Relaxed structures: P6/mmm TaB2(10-11) on C2/m Ga2O3(100)

4 cells of TaB2(10-11) on 3 of Ga2O3(100), with [1-210] along [010]; the film is strained by +2.4% and −1.4% in the plane and +0.2% along its normal. The learned potential PET-MAD placed the film on the substrate, for up to three pairs of terminations. DFT then relaxed up to 6 Å on each side of the interface, with the rest of the substrate held and the rest of the film rigid, and the same atoms of each slab alone.

The interface (48 B, 48 Ga, 72 O and 24 Ta atoms), relaxed in r2SCAN+rVV10:
192
Lattice="3.0397 0 0 0 17.4209 0 0 0 48" pbc="T T F"
O 1.518 1.219 6.503
O 1.52 4.522 6.521
O 1.518 7.026 6.503
O 1.52 10.329 6.521
O 1.518 12.833 6.503
O 1.52 16.136 6.521
Ga 3.038 5.777 6.78
Ga 3.038 11.584 6.78
Ga 3.038 17.391 6.78
Ga 1.519 2.866 7.38
Ga 1.519 8.673 7.38
Ga 1.519 14.48 7.38
O 3.039 2.854 8.442
O 3.039 8.661 8.442
O 3.039 14.468 8.442
O 0 5.8 8.67
O 0 11.607 8.67
O 0 17.414 8.67
Ga 1.52 5.769 9.685
Ga 1.52 11.575 9.685
Ga 1.52 17.382 9.685
Ga 3.038 2.958 10.391
Ga 3.038 8.765 10.391
Ga 3.038 14.572 10.391
O 1.518 4.153 10.526
O 1.518 9.96 10.526
O 1.518 15.767 10.526
O 1.519 1.573 10.595
O 1.519 7.38 10.595
O 1.519 13.187 10.595
O 0 2.749 12.414
O 0 8.556 12.414
O 0 14.363 12.414
O 0 0.141 12.502
O 0 5.948 12.502
O 0 11.755 12.502
Ga 1.52 1.353 12.582
Ga 1.52 7.16 12.582
Ga 1.52 12.967 12.582
Ga 0 4.341 13.39
Ga 0 10.148 13.39
Ga 0 15.955 13.39
O 1.52 4.299 14.429
O 1.52 10.106 14.429
O 1.52 15.913 14.429
O 1.52 1.485 14.513
O 1.52 7.292 14.513
O 1.52 13.099 14.513
Ga 0 1.442 15.551
Ga 0 7.249 15.551
Ga 0 13.056 15.551
Ga 1.52 4.431 16.359
O 0 5.643 16.439
Ga 1.52 10.237 16.359
O 0 11.45 16.439
Ga 1.52 16.044 16.359
O 0 17.256 16.439
O 0 3.035 16.527
O 0 8.842 16.527
O 0 14.649 16.527
O 1.52 1.599 18.444
O 1.52 4.206 18.356
O 1.52 7.405 18.444
O 1.52 10.013 18.356
O 1.52 13.213 18.444
O 1.52 15.82 18.356
Ga 0 2.811 18.524
Ga 0 8.618 18.524
Ga 0 14.425 18.524
Ga 1.52 5.799 19.331
Ga 1.52 11.606 19.331
Ga 1.52 17.413 19.331
O 0 5.756 20.37
O 0 11.563 20.37
O 0 17.37 20.37
O 0 2.942 20.454
O 0 8.749 20.454
O 0 14.556 20.454
Ga 1.52 2.9 21.493
Ga 1.52 8.707 21.493
Ga 1.52 14.514 21.493
Ga 0 0.081 22.3
Ga 0 5.888 22.3
Ga 0 11.695 22.3
O 1.52 1.293 22.381
O 1.52 7.1 22.381
O 1.52 12.907 22.381
O 1.52 4.492 22.468
O 1.52 10.299 22.468
O 1.52 16.106 22.468
O 0 5.662 24.324
O 0 11.461 24.259
O 0.001 14.678 24.289
O 0 17.304 24.301
O 0.002 3.051 24.399
Ga 1.52 15.892 24.399
Ga 1.521 4.266 24.484
O 0 8.849 24.52
Ga 1.52 10.057 24.473
Ga 0.001 13.079 25.153
Ga 0.002 1.463 25.322
Ga 3.039 7.214 25.402
O 1.521 13.068 26.196
O 1.521 15.968 26.283
O 1.521 1.463 26.375
O 1.523 4.281 26.445
O 1.519 7.031 26.414
O 1.52 10.438 26.374
Ga 0.001 15.987 27.275
Ga 0 10.317 27.385
Ga 0.003 4.262 27.479
O 3.038 8.613 27.924
Ga 1.521 13.164 28.08
O 0.001 14.354 28.143
O 0.002 0.094 28.233
Ga 1.518 7.522 28.333
Ga 1.522 1.328 28.352
O 0.002 11.866 28.512
O 0.004 2.744 28.583
O 0.006 5.672 28.65
B 0.006 5.559 30.125
B 1.525 1.137 30.599
B 1.525 9.909 30.578
B 0.006 14.348 30.59
Ta 0.005 3.045 30.832
Ta 0.005 11.751 30.84
B 1.525 4.977 30.922
B 0.005 9.295 30.949
B 1.525 13.672 30.927
Ta 1.525 7.472 31.011
Ta 1.525 16.131 31.022
B 0.005 0.568 31.108
B 1.525 3.838 32.48
B 1.525 12.512 32.54
B 0.006 8.18 32.629
B 0.006 16.899 32.635
Ta 1.525 1.382 32.926
Ta 0.006 5.671 32.913
Ta 1.525 10.061 32.953
Ta 0.006 14.396 32.972
B 0.006 3.25 33.231
B 0.006 11.943 33.242
B 1.525 7.6 33.299
B 1.525 16.303 33.303
B 0.006 2.094 34.648
B 1.526 6.437 34.659
B 0.006 10.8 34.658
B 1.526 15.144 34.673
Ta 1.525 3.972 34.984
Ta 0.006 8.331 35.043
Ta 1.525 12.663 35.009
Ta 0.006 17.051 35.032
B 1.526 1.512 35.342
B 0.006 5.867 35.342
B 1.526 10.222 35.342
B 0.006 14.577 35.342
B 1.525 0.368 36.731
B 0.005 4.723 36.731
B 1.525 9.078 36.731
B 0.005 13.434 36.731
Ta 0.005 2.27 37.075
Ta 1.525 6.625 37.075
Ta 0.005 10.98 37.075
Ta 1.525 15.336 37.075
B 1.525 4.162 37.422
B 0.005 8.517 37.422
B 1.525 12.872 37.422
B 0.005 17.227 37.422
B 1.525 2.998 38.807
B 0.005 7.353 38.807
B 1.525 11.709 38.807
B 0.005 16.064 38.807
Ta 1.525 0.543 39.14
Ta 0.005 4.898 39.14
Ta 1.525 9.254 39.14
Ta 0.005 13.609 39.14
B 0.005 2.4 39.488
B 1.525 6.755 39.488
B 0.005 11.111 39.488
B 1.525 15.466 39.488
Ta 1.526 3.158 41.127
Ta 0.006 7.513 41.127
Ta 1.526 11.869 41.127
Ta 0.006 16.224 41.127
B 0.006 1.268 41.17
B 1.526 5.623 41.17
B 0.006 9.979 41.17
B 1.526 14.334 41.17
B 1.526 0.61 41.529
B 0.006 4.966 41.529
B 1.526 9.321 41.529
B 0.006 13.676 41.529

The strained slab of P6/mmm TaB2(10-11) alone (48 B and 24 Ta atoms), relaxed in r2SCAN+rVV10:
72
Lattice="3.0397 0 0 0 17.4209 0 0 0 24" pbc="T T F"
B 1.53 1.303 6.497
B 0.01 5.658 6.497
B 1.53 10.013 6.497
B 0.01 14.368 6.497
B 0.01 0.658 6.811
B 1.53 5.013 6.811
B 0.01 9.369 6.811
B 1.53 13.724 6.811
Ta 0.01 3.131 6.919
Ta 1.53 7.487 6.919
Ta 0.01 11.842 6.919
Ta 1.53 16.197 6.919
B 1.529 3.878 8.558
B 0.01 8.233 8.558
B 1.529 12.588 8.558
B 0.01 16.944 8.558
Ta 1.53 1.383 8.906
Ta 0.01 5.738 8.906
Ta 1.53 10.093 8.906
Ta 0.01 14.448 8.906
B 0.01 3.277 9.226
B 1.529 7.632 9.226
B 0.01 11.988 9.226
B 1.529 16.343 9.226
B 0.01 2.111 10.619
B 1.53 6.466 10.619
B 0.01 10.822 10.619
B 1.53 15.177 10.619
Ta 1.529 3.995 10.975
Ta 0.01 8.35 10.975
Ta 1.529 12.706 10.975
Ta 0.01 17.061 10.975
B 1.53 1.542 11.306
B 0.01 5.897 11.306
B 1.53 10.253 11.306
B 0.01 14.608 11.306
B 1.529 0.399 12.695
B 0.009 4.754 12.695
B 1.529 9.109 12.695
B 0.009 13.464 12.695
Ta 0.009 2.301 13.039
Ta 1.529 6.656 13.039
Ta 0.009 11.011 13.039
Ta 1.529 15.366 13.039
B 1.529 4.192 13.385
B 0.009 8.548 13.385
B 1.529 12.903 13.385
B 0.009 17.258 13.385
B 1.529 3.029 14.77
B 0.009 7.384 14.77
B 1.529 11.739 14.77
B 0.009 16.095 14.77
Ta 1.529 0.574 15.103
Ta 0.01 4.929 15.103
Ta 1.529 9.284 15.103
Ta 0.01 13.639 15.103
B 0.01 2.431 15.452
B 1.529 6.786 15.452
B 0.01 11.141 15.452
B 1.529 15.497 15.452
B 0.01 1.299 17.133
Ta 1.53 3.189 17.09
B 1.53 5.654 17.133
Ta 0.01 7.544 17.09
B 0.01 10.009 17.133
Ta 1.53 11.899 17.09
B 1.53 14.364 17.133
Ta 0.01 16.255 17.09
B 1.53 0.641 17.492
B 0.011 4.996 17.492
B 1.53 9.351 17.492
B 0.011 13.707 17.492
